Relaxed point defects in ReTi15Mg4N20 (P4/m)

Each is one defect in a periodic cell, named by the atoms that it adds and removes. Nearby atoms may have rearranged, and its site needn't be the most stable one. Unless it was free, the lattice is the bulk crystal's, which may come from another functional.

One N vacancy (Mg8N39Re2Ti30), relaxed in r2SCAN:
79
Lattice="0 0 8.4579 9.4732 0 0 0 9.4732 0" pbc="T T T"
N 4.737 0 0.003
Mg 5.674 1.893 0.011
Mg 1.893 3.8 0.011
N 0 4.737 0.003
Mg 7.58 5.674 0.011
Mg 3.8 7.58 0.011
Re 0 0 0.192
Ti 4.737 0 2.114
N 2.838 0.943 2.114
Ti 7.64 0.931 2.114
Ti 0.931 1.833 2.114
N 5.682 1.884 2.114
N 8.53 2.838 2.114
Ti 3.799 2.868 2.114
N 1.884 3.791 2.114
Ti 6.605 3.799 2.114
Ti 0 4.737 2.114
N 4.737 4.737 2.114
Ti 2.868 5.674 2.114
N 7.589 5.682 2.114
N 0.943 6.635 2.114
Ti 5.674 6.605 2.114
N 3.791 7.589 2.114
Ti 8.542 7.64 2.114
Ti 1.833 8.542 2.114
N 6.635 8.53 2.114
Re 0 0 4.037
N 4.737 0 4.226
Ti 2.806 0.934 4.232
N 7.571 0.95 4.233
N 0.95 1.903 4.233
Mg 5.674 1.893 4.218
N 3.783 2.841 4.231
Ti 8.539 2.806 4.232
Mg 1.893 3.8 4.218
N 6.632 3.783 4.231
N 0 4.737 4.226
Ti 4.737 4.737 4.236
N 2.841 5.69 4.231
Mg 7.58 5.674 4.218
N 5.69 6.632 4.231
Ti 0.934 6.667 4.232
Mg 3.8 7.58 4.218
N 8.523 7.571 4.233
N 1.903 8.523 4.233
Ti 6.667 8.539 4.232
N 0 0 6.343
Ti 4.737 0 6.343
N 2.829 0.939 6.343
Ti 7.568 0.959 6.343
Ti 0.959 1.905 6.343
N 5.692 1.889 6.343
Ti 3.796 2.846 6.343
N 8.534 2.829 6.343
N 1.889 3.781 6.343
Ti 6.627 3.796 6.343
Ti 0 4.737 6.343
N 4.737 4.737 6.343
Ti 2.846 5.677 6.343
N 7.584 5.692 6.343
N 0.939 6.644 6.343
Ti 5.677 6.627 6.343
N 3.781 7.584 6.343
Ti 8.514 7.568 6.343
Ti 1.905 8.514 6.343
N 6.644 8.534 6.343
Ti 2.806 0.934 8.455
N 7.571 0.95 8.453
N 0.95 1.903 8.453
N 3.783 2.841 8.456
Ti 8.539 2.806 8.455
N 6.632 3.783 8.456
Ti 4.737 4.737 8.451
N 2.841 5.69 8.456
N 5.69 6.632 8.456
Ti 0.934 6.667 8.455
N 8.523 7.571 8.453
N 1.903 8.523 8.453
Ti 6.667 8.539 8.455
